Relaxed structures from a DFT study of PhSH adsorbed on β-Si3N4(0001) with 6.0 NH2 and 6.0 NH per nm²

They can include metastable forms and reference structures, such as a clean host or a free molecule. Learned potentials proposed many of the starting structures, and made any amorphous part.

A slab (C6H51N69SSi45), relaxed in r2SCAN+rVV10 with the first 60 atoms held:
172
Lattice="13.1581 0 0 -6.5791 11.3953 0 0 0 30" pbc="T T F"
H 10.907 0.976 5
H 6.859 1.361 5
H 1.971 1.461 5
H 4.328 4.775 5
H 0.28 5.159 5
H 8.55 5.26 5
H -2.251 8.573 5
H 6.859 8.957 5
H 1.971 9.058 5
H 4.546 1.866 5.36
H -0.657 2.727 5.36
H 9.268 3.005 5.359
H -2.033 5.664 5.36
H 5.922 6.525 5.36
H 2.689 6.803 5.359
H 4.546 9.463 5.36
H -0.657 10.323 5.36
H -3.89 10.602 5.359
N 8.772 0 6.197
Si 10.487 0.212 6.197
Si 7.731 1.379 6.197
Si 1.52 2.207 6.197
N -0.203 2.392 6.197
N 4.609 2.426 6.197
N 8.752 2.779 6.197
N 2.193 3.798 6.197
Si 3.908 4.011 6.197
Si 1.152 5.177 6.197
Si 8.099 6.006 6.197
N -1.97 6.225 6.197
N 6.376 6.191 6.197
N 2.173 6.577 6.197
N -4.386 7.597 6.197
Si -2.672 7.809 6.197
Si 7.731 8.975 6.197
Si 1.52 9.804 6.197
N -0.203 9.989 6.197
N 4.609 10.023 6.197
N -4.406 10.375 6.197
N 4.386 0 7.649
N 10.985 1.02 7.649
N 1.97 1.372 7.649
N 6.782 1.406 7.649
Si 5.059 1.591 7.649
Si -1.152 2.42 7.649
Si 9.251 3.586 7.649
N -2.193 3.799 7.649
N 4.406 4.818 7.649
N 0.203 5.205 7.649
N 8.549 5.171 7.649
Si -1.52 5.389 7.649
Si 5.427 6.218 7.649
Si 2.672 7.384 7.649
N 4.386 7.597 7.649
N -2.173 8.617 7.649
N 1.97 8.969 7.649
N 6.782 9.003 7.649
Si 5.059 9.188 7.649
Si -1.152 10.017 7.649
Si -3.908 11.183 7.649
N 8.772 0 9.131
Si 10.493 0.2 9.102
Si 7.738 1.39 9.101
Si 1.506 2.209 9.101
N -0.219 2.392 9.094
N 4.618 2.413 9.095
N 8.759 2.792 9.095
N 2.193 3.799 9.129
Si 3.914 3.999 9.103
Si 1.159 5.189 9.102
Si 8.085 6.006 9.103
N -1.961 6.213 9.095
N 6.36 6.191 9.095
N 2.181 6.591 9.095
N -4.385 7.597 9.133
Si -2.664 7.798 9.102
Si 7.738 8.987 9.103
Si 1.506 9.804 9.102
N -0.219 9.989 9.095
N 4.617 10.01 9.095
N -4.397 10.388 9.095
N 10.99 1.002 10.556
N 1.952 1.377 10.553
N 6.795 1.421 10.556
Si 5.075 1.59 10.558
Si -1.163 2.408 10.554
Si 9.248 3.603 10.555
N -2.193 3.799 10.645
N 4.413 4.8 10.557
N 0.216 5.219 10.557
N 8.53 5.174 10.558
Si -1.502 5.384 10.556
Si 5.416 6.207 10.557
Si 2.666 7.399 10.558
N 4.385 7.596 10.649
N -2.166 8.602 10.56
N 1.95 8.972 10.558
N 6.796 9.014 10.557
Si 5.076 9.182 10.556
Si -1.162 10.009 10.556
Si -3.913 11.201 10.556
N 4.386 0.002 10.652
N -0.16 2.417 11.935
N 4.564 2.452 11.944
N 8.761 2.724 11.938
N -2.021 6.247 11.938
N 6.421 6.221 11.94
N 2.173 6.523 11.94
N -0.158 10.024 11.941
N 4.563 10.047 11.937
N -4.407 10.318 11.933
Si 10.481 0.225 12.019
Si 7.732 1.362 12.012
Si 1.534 2.208 12.017
Si 3.897 4.027 12.021
Si 1.145 5.158 12.02
Si 8.115 6.006 12.021
Si -2.684 7.82 12.015
Si 7.721 8.958 12.023
Si 1.539 9.806 12.021
N 8.776 -0.001 12.181
N 2.194 3.796 12.174
N -4.385 7.596 12.186
H 4.131 1.819 12.617
H 9.522 2.672 12.615
H -0.499 3.089 12.622
H -2.441 5.612 12.616
H 2.929 6.475 12.623
H 6.084 6.899 12.623
H 4.152 9.415 12.623
H -3.683 10.326 12.647
H -0.486 10.714 12.616
N 10.919 1.126 13.429
N 6.729 1.302 13.423
N 2.092 1.383 13.421
N 4.329 4.93 13.429
N 0.147 5.08 13.428
N 8.676 5.175 13.43
N 6.721 8.89 13.43
N 2.096 8.974 13.428
H 6.053 2.049 13.513
N -2.201 8.683 13.455
H -1.207 8.887 13.481
H 6.061 9.647 13.548
H 1.742 0.458 13.625
H 11.899 1.328 13.565
H 8.376 4.218 13.552
H 5.309 5.143 13.558
H -0.52 5.823 13.575
H 1.795 8.02 13.562
H 10.49 0.795 14.282
H 7.248 1.168 14.281
H 2.14 1.945 14.259
H 3.915 4.577 14.282
H 0.636 4.841 14.279
H 8.587 5.703 14.287
H -2.454 8.148 14.279
H 7.237 8.737 14.286
H 2.041 9.507 14.285
H -3.111 10.142 14.992
H 5 0.549 15.214
H 5.641 2.881 15.678
C 4.368 1.168 15.839
S -3.92 10.395 16.048
C 4.719 2.487 16.092
C 3.178 0.655 16.358
C 3.901 3.305 16.865
C 2.354 1.472 17.134
H 4.183 4.333 17.062
C 2.719 2.789 17.386
H 1.423 1.081 17.527
H 2.071 3.414 17.988

A slab (C6H51N69SSi45), relaxed in r2SCAN+rVV10 with the first 60 atoms held:
172
Lattice="13.1581 0 0 -6.5791 11.3953 0 0 0 30" pbc="T T F"
H 10.907 0.976 5
H 6.859 1.361 5
H 1.971 1.461 5
H 4.328 4.775 5
H 0.28 5.159 5
H 8.55 5.26 5
H -2.251 8.573 5
H 6.859 8.957 5
H 1.971 9.058 5
H 4.546 1.866 5.36
H -0.657 2.727 5.36
H 9.268 3.005 5.359
H -2.033 5.664 5.36
H 5.922 6.525 5.36
H 2.689 6.803 5.359
H 4.546 9.463 5.36
H -0.657 10.323 5.36
H -3.89 10.602 5.359
N 8.772 0 6.197
Si 10.487 0.212 6.197
Si 7.731 1.379 6.197
Si 1.52 2.207 6.197
N -0.203 2.392 6.197
N 4.609 2.426 6.197
N 8.752 2.779 6.197
N 2.193 3.798 6.197
Si 3.908 4.011 6.197
Si 1.152 5.177 6.197
Si 8.099 6.006 6.197
N -1.97 6.225 6.197
N 6.376 6.191 6.197
N 2.173 6.577 6.197
N -4.386 7.597 6.197
Si -2.672 7.809 6.197
Si 7.731 8.975 6.197
Si 1.52 9.804 6.197
N -0.203 9.989 6.197
N 4.609 10.023 6.197
N -4.406 10.375 6.197
N 4.386 0 7.649
N 10.985 1.02 7.649
N 1.97 1.372 7.649
N 6.782 1.406 7.649
Si 5.059 1.591 7.649
Si -1.152 2.42 7.649
Si 9.251 3.586 7.649
N -2.193 3.799 7.649
N 4.406 4.818 7.649
N 0.203 5.205 7.649
N 8.549 5.171 7.649
Si -1.52 5.389 7.649
Si 5.427 6.218 7.649
Si 2.672 7.384 7.649
N 4.386 7.597 7.649
N -2.173 8.617 7.649
N 1.97 8.969 7.649
N 6.782 9.003 7.649
Si 5.059 9.188 7.649
Si -1.152 10.017 7.649
Si -3.908 11.183 7.649
N 8.772 0 9.131
Si 10.493 0.201 9.103
Si 7.738 1.39 9.101
Si 1.506 2.208 9.101
N -0.219 2.391 9.095
N 4.616 2.412 9.095
N 8.761 2.791 9.094
N 2.193 3.798 9.131
Si 3.913 3.999 9.102
Si 1.159 5.189 9.102
Si 8.085 6.006 9.102
N -1.961 6.211 9.095
N 6.36 6.19 9.095
N 2.181 6.591 9.095
N -4.386 7.597 9.129
Si -2.665 7.797 9.102
Si 7.738 8.986 9.101
Si 1.506 9.805 9.103
N -0.22 9.989 9.097
N 4.616 10.01 9.095
N -4.399 10.389 9.095
N 10.991 1.002 10.557
N 1.953 1.376 10.555
N 6.794 1.419 10.555
Si 5.074 1.586 10.557
Si -1.163 2.407 10.558
Si 9.248 3.602 10.554
N -2.191 3.798 10.649
N 4.409 4.802 10.556
N 0.217 5.218 10.557
N 8.533 5.174 10.554
Si -1.502 5.386 10.557
Si 5.416 6.207 10.556
Si 2.667 7.401 10.557
N 4.386 7.597 10.649
N -2.169 8.599 10.557
N 1.952 8.974 10.558
N 6.792 9.015 10.553
Si 5.073 9.184 10.557
Si -1.164 10.004 10.559
Si -3.914 11.197 10.557
N 4.384 -0.001 10.656
N -0.155 2.421 11.94
N 4.563 2.456 11.936
N 8.755 2.726 11.935
N -2.013 6.25 11.939
N 6.421 6.211 11.937
N 2.174 6.526 11.94
N -0.158 10.016 11.941
N 4.563 10.05 11.94
N -4.411 10.319 11.939
Si 10.475 0.227 12.021
Si 7.725 1.366 12.016
Si 1.541 2.216 12.012
Si 3.899 4.029 12.021
Si 1.144 5.165 12.022
Si 8.116 6.003 12.019
Si -2.683 7.82 12.02
Si 7.719 8.951 12.014
Si 1.536 9.806 12.023
N 8.77 0.001 12.183
N 2.195 3.802 12.185
N 8.77 7.593 12.175
H 4.159 1.827 12.627
H 9.51 2.683 12.62
H -0.493 3.104 12.618
H -2.427 5.617 12.623
H 2.928 6.485 12.625
H 6.079 6.884 12.622
H 4.148 9.418 12.624
H -3.639 10.242 12.602
H -0.503 10.679 12.634
N 10.913 1.131 13.428
N 6.729 1.323 13.432
N 2.093 1.356 13.419
N 4.34 4.925 13.432
N 0.144 5.091 13.429
N 8.68 5.178 13.428
N -2.263 8.726 13.426
N 6.725 8.872 13.425
N 2.097 8.976 13.433
H 1.713 0.42 13.49
H 11.89 1.343 13.564
H 6.103 2.107 13.565
H 8.37 4.228 13.576
H 5.32 5.125 13.568
H -0.522 5.837 13.568
H 1.777 8.027 13.561
H -1.294 8.952 13.594
H 6.058 9.611 13.592
H 10.477 0.816 14.283
H 7.244 1.124 14.279
H 1.957 1.866 14.284
H 3.909 4.595 14.284
H 0.641 4.877 14.283
H 8.648 5.72 14.28
H -2.733 8.456 14.279
H 7.215 8.601 14.266
H 1.999 9.511 14.285
H 4.132 0.195 14.565
H -4.443 10.469 15.067
S -1.704 11.373 15.666
C -4.168 10.154 16.066
H 7.101 9.218 16.436
C -2.905 10.465 16.577
C -5.072 9.434 16.837
C -2.563 10.031 17.861
C -4.733 9.005 18.114
H -1.586 10.266 18.266
C -3.472 9.305 18.617
H 7.716 8.445 18.71
H -3.191 8.976 19.611

A slab (C6H51N69SSi45), relaxed in r2SCAN+rVV10 with the first 60 atoms held:
172
Lattice="13.1581 0 0 -6.5791 11.3953 0 0 0 30" pbc="T T F"
H 10.907 0.976 5
H 6.859 1.361 5
H 1.971 1.461 5
H 4.328 4.775 5
H 0.28 5.159 5
H 8.55 5.26 5
H -2.251 8.573 5
H 6.859 8.957 5
H 1.971 9.058 5
H 4.546 1.866 5.36
H -0.657 2.727 5.36
H 9.268 3.005 5.359
H -2.033 5.664 5.36
H 5.922 6.525 5.36
H 2.689 6.803 5.359
H 4.546 9.463 5.36
H -0.657 10.323 5.36
H -3.89 10.602 5.359
N 8.772 0 6.197
Si 10.487 0.212 6.197
Si 7.731 1.379 6.197
Si 1.52 2.207 6.197
N -0.203 2.392 6.197
N 4.609 2.426 6.197
N 8.752 2.779 6.197
N 2.193 3.798 6.197
Si 3.908 4.011 6.197
Si 1.152 5.177 6.197
Si 8.099 6.006 6.197
N -1.97 6.225 6.197
N 6.376 6.191 6.197
N 2.173 6.577 6.197
N -4.386 7.597 6.197
Si -2.672 7.809 6.197
Si 7.731 8.975 6.197
Si 1.52 9.804 6.197
N -0.203 9.989 6.197
N 4.609 10.023 6.197
N -4.406 10.375 6.197
N 4.386 0 7.649
N 10.985 1.02 7.649
N 1.97 1.372 7.649
N 6.782 1.406 7.649
Si 5.059 1.591 7.649
Si -1.152 2.42 7.649
Si 9.251 3.586 7.649
N -2.193 3.799 7.649
N 4.406 4.818 7.649
N 0.203 5.205 7.649
N 8.549 5.171 7.649
Si -1.52 5.389 7.649
Si 5.427 6.218 7.649
Si 2.672 7.384 7.649
N 4.386 7.597 7.649
N -2.173 8.617 7.649
N 1.97 8.969 7.649
N 6.782 9.003 7.649
Si 5.059 9.188 7.649
Si -1.152 10.017 7.649
Si -3.908 11.183 7.649
N 8.772 0 9.129
Si 10.492 0.2 9.101
Si 7.737 1.39 9.103
Si 1.507 2.208 9.103
N -0.218 2.394 9.095
N 4.617 2.413 9.095
N 8.759 2.792 9.095
N 2.193 3.8 9.133
Si 3.915 3.999 9.103
Si 1.158 5.189 9.102
Si 8.085 6.007 9.101
N -1.962 6.211 9.095
N 6.361 6.189 9.094
N 2.179 6.591 9.095
N -4.385 7.597 9.131
Si -2.664 7.798 9.102
Si 7.739 8.988 9.102
Si 1.506 9.805 9.102
N -0.219 9.988 9.095
N 4.617 10.01 9.093
N -4.398 10.39 9.095
N 4.388 0 10.649
N 10.991 1.002 10.553
N 1.954 1.379 10.557
N 6.795 1.422 10.558
Si 5.075 1.587 10.558
Si -1.164 2.406 10.556
Si 9.245 3.6 10.558
N 4.413 4.8 10.558
N 0.213 5.22 10.56
N 8.531 5.175 10.556
Si -1.508 5.384 10.556
Si 5.415 6.207 10.555
Si 2.669 7.403 10.555
N 4.387 7.598 10.644
N -2.165 8.597 10.558
N 1.952 8.973 10.556
N 6.796 9.017 10.555
Si 5.077 9.184 10.554
Si -1.161 10.005 10.558
Si -3.911 11.2 10.556
N 10.964 3.797 10.651
N -0.152 2.422 11.933
N 4.561 2.45 11.941
N 8.755 2.727 11.943
N -2.025 6.245 11.941
N 6.419 6.224 11.938
N 2.185 6.522 11.936
N -0.155 10.017 11.94
N 4.566 10.048 11.934
N -4.402 10.322 11.936
Si 10.481 0.224 12.018
Si 7.724 1.363 12.022
Si 1.542 2.208 12.024
Si 3.9 4.024 12.022
Si 1.152 5.163 12.013
Si 8.113 6.014 12.013
Si -2.683 7.825 12.021
Si 7.723 8.964 12.019
Si 1.541 9.809 12.02
N 8.775 0.003 12.175
N 2.195 3.801 12.186
N -4.387 7.6 12.182
H 4.142 1.82 12.624
H 9.519 2.668 12.617
H -2.466 5.616 12.612
H 2.946 6.474 12.613
H 6.083 6.909 12.615
H 4.154 9.418 12.622
H -3.648 10.281 12.621
H -0.492 10.695 12.623
H -0.525 3.036 12.652
N 10.918 1.118 13.422
N 6.728 1.287 13.432
N 2.103 1.371 13.427
N 4.339 4.926 13.431
N 8.671 5.176 13.422
N -2.239 8.722 13.428
N 6.724 8.894 13.428
N 2.108 8.982 13.427
H 1.78 0.419 13.533
H 8.366 4.216 13.516
N 0.167 5.171 13.458
H -0.524 5.915 13.451
H 11.894 1.278 13.626
H 6.053 2.027 13.562
H 5.318 5.143 13.553
H 1.8 8.032 13.573
H -1.262 8.94 13.56
H 6.06 9.643 13.565
H 10.408 0.88 14.261
H 7.242 1.103 14.283
H 1.958 1.886 14.286
H 3.927 4.581 14.287
H 0.764 5.284 14.271
H 8.536 5.694 14.281
H -2.672 8.41 14.285
H 7.225 8.689 14.282
H 2.071 9.525 14.279
H -0.473 3.681 14.96
H 10.349 4.089 15.212
H 8.02 3.442 15.68
C 10.143 3.22 15.826
S -0.277 2.849 16.014
C 8.831 2.845 16.08
C 11.194 2.45 16.328
C 8.549 1.711 16.837
H 7.523 1.427 17.036
C 10.915 1.315 17.091
C 9.598 0.952 17.343
H 11.729 0.709 17.471
H 9.394 0.067 17.935

A slab (C6H51N69SSi45), relaxed in r2SCAN+rVV10 with the first 60 atoms held:
172
Lattice="13.1581 0 0 -6.5791 11.3953 0 0 0 30" pbc="T T F"
H 10.907 0.976 5
H 6.859 1.361 5
H 1.971 1.461 5
H 4.328 4.775 5
H 0.28 5.159 5
H 8.55 5.26 5
H -2.251 8.573 5
H 6.859 8.957 5
H 1.971 9.058 5
H 4.546 1.866 5.36
H -0.657 2.727 5.36
H 9.268 3.005 5.359
H -2.033 5.664 5.36
H 5.922 6.525 5.36
H 2.689 6.803 5.359
H 4.546 9.463 5.36
H -0.657 10.323 5.36
H -3.89 10.602 5.359
N 8.772 0 6.197
Si 10.487 0.212 6.197
Si 7.731 1.379 6.197
Si 1.52 2.207 6.197
N -0.203 2.392 6.197
N 4.609 2.426 6.197
N 8.752 2.779 6.197
N 2.193 3.798 6.197
Si 3.908 4.011 6.197
Si 1.152 5.177 6.197
Si 8.099 6.006 6.197
N -1.97 6.225 6.197
N 6.376 6.191 6.197
N 2.173 6.577 6.197
N -4.386 7.597 6.197
Si -2.672 7.809 6.197
Si 7.731 8.975 6.197
Si 1.52 9.804 6.197
N -0.203 9.989 6.197
N 4.609 10.023 6.197
N -4.406 10.375 6.197
N 4.386 0 7.649
N 10.985 1.02 7.649
N 1.97 1.372 7.649
N 6.782 1.406 7.649
Si 5.059 1.591 7.649
Si -1.152 2.42 7.649
Si 9.251 3.586 7.649
N -2.193 3.799 7.649
N 4.406 4.818 7.649
N 0.203 5.205 7.649
N 8.549 5.171 7.649
Si -1.52 5.389 7.649
Si 5.427 6.218 7.649
Si 2.672 7.384 7.649
N 4.386 7.597 7.649
N -2.173 8.617 7.649
N 1.97 8.969 7.649
N 6.782 9.003 7.649
Si 5.059 9.188 7.649
Si -1.152 10.017 7.649
Si -3.908 11.183 7.649
N 8.772 0 9.132
Si 10.493 0.2 9.102
Si 7.738 1.39 9.101
Si 1.506 2.208 9.102
N -0.22 2.391 9.095
N 4.617 2.413 9.095
N 8.758 2.793 9.095
N 2.193 3.799 9.129
Si 3.913 3.999 9.101
Si 1.159 5.189 9.102
Si 8.085 6.006 9.102
N -1.963 6.211 9.094
N 6.361 6.191 9.095
N 2.181 6.591 9.095
N -4.386 7.597 9.131
Si -2.665 7.797 9.101
Si 7.738 8.988 9.103
Si 1.506 9.805 9.102
N -0.219 9.989 9.095
N 4.618 10.01 9.096
N -4.398 10.389 9.097
N 10.989 1.002 10.557
N 1.951 1.378 10.556
N 6.793 1.419 10.556
Si 5.072 1.588 10.557
Si -1.164 2.408 10.556
Si 9.245 3.602 10.557
N 10.963 3.797 10.646
N 4.413 4.803 10.553
N 0.215 5.218 10.555
N 8.53 5.175 10.558
Si -1.504 5.383 10.554
Si 5.417 6.208 10.557
Si 2.668 7.4 10.557
N 4.387 7.597 10.65
N -2.167 8.598 10.555
N 1.954 8.975 10.557
N 6.797 9.018 10.559
Si 5.077 9.184 10.558
Si -1.165 10.005 10.555
Si -3.913 11.2 10.559
N 4.386 0.001 10.653
N -0.161 2.419 11.937
N 4.562 2.455 11.941
N 8.754 2.722 11.94
N -2.016 6.247 11.934
N 6.424 6.221 11.939
N 2.17 6.527 11.939
N -0.153 10.016 11.933
N 4.563 10.048 11.94
N -4.403 10.324 11.942
Si 10.48 0.226 12.022
Si 7.727 1.357 12.011
Si 1.533 2.212 12.02
Si 3.894 4.03 12.015
Si 1.142 5.162 12.02
Si 8.118 6.01 12.021
Si -2.677 7.819 12.018
Si 7.726 8.962 12.023
Si 1.54 9.803 12.021
N 8.773 -0.001 12.188
N 2.191 3.801 12.172
N -4.382 7.6 12.186
H 4.113 1.826 12.608
H 9.516 2.671 12.616
H -0.501 3.094 12.622
H -2.424 5.615 12.622
H 2.925 6.479 12.622
H 6.083 6.897 12.622
H 4.152 9.415 12.625
H -3.657 10.298 12.637
H -0.509 10.664 12.632
N 10.917 1.128 13.43
N 6.713 1.323 13.431
N 2.104 1.399 13.423
N 4.327 4.935 13.422
N 0.147 5.085 13.43
N 8.68 5.178 13.428
N -2.21 8.702 13.428
N 6.727 8.892 13.433
N 2.094 8.974 13.432
H 6.076 2.111 13.478
H 1.835 0.444 13.6
H 11.897 1.335 13.563
H 8.377 4.224 13.561
H 5.306 5.143 13.562
H -0.515 5.83 13.586
H 1.788 8.021 13.565
H -1.22 8.841 13.576
H 6.066 9.645 13.563
H 10.492 0.796 14.284
H 7.257 1.249 14.283
H 2.131 1.945 14.273
H 3.891 4.598 14.27
H 0.638 4.836 14.278
H 8.628 5.711 14.284
H -2.673 8.412 14.278
H 7.236 8.7 14.285
H 2.026 9.509 14.287
H 4.985 0.232 14.678
H 5.278 2.471 15.573
S -2.387 11.124 15.651
C 4.366 2.459 16.159
C 3.675 1.26 16.347
H 4.436 4.558 16.571
C 3.887 3.635 16.721
C 2.505 1.262 17.113
H 1.955 0.339 17.251
C 2.722 3.636 17.48
C 2.039 2.441 17.677
H 2.353 4.556 17.917
H 1.128 2.426 18.264
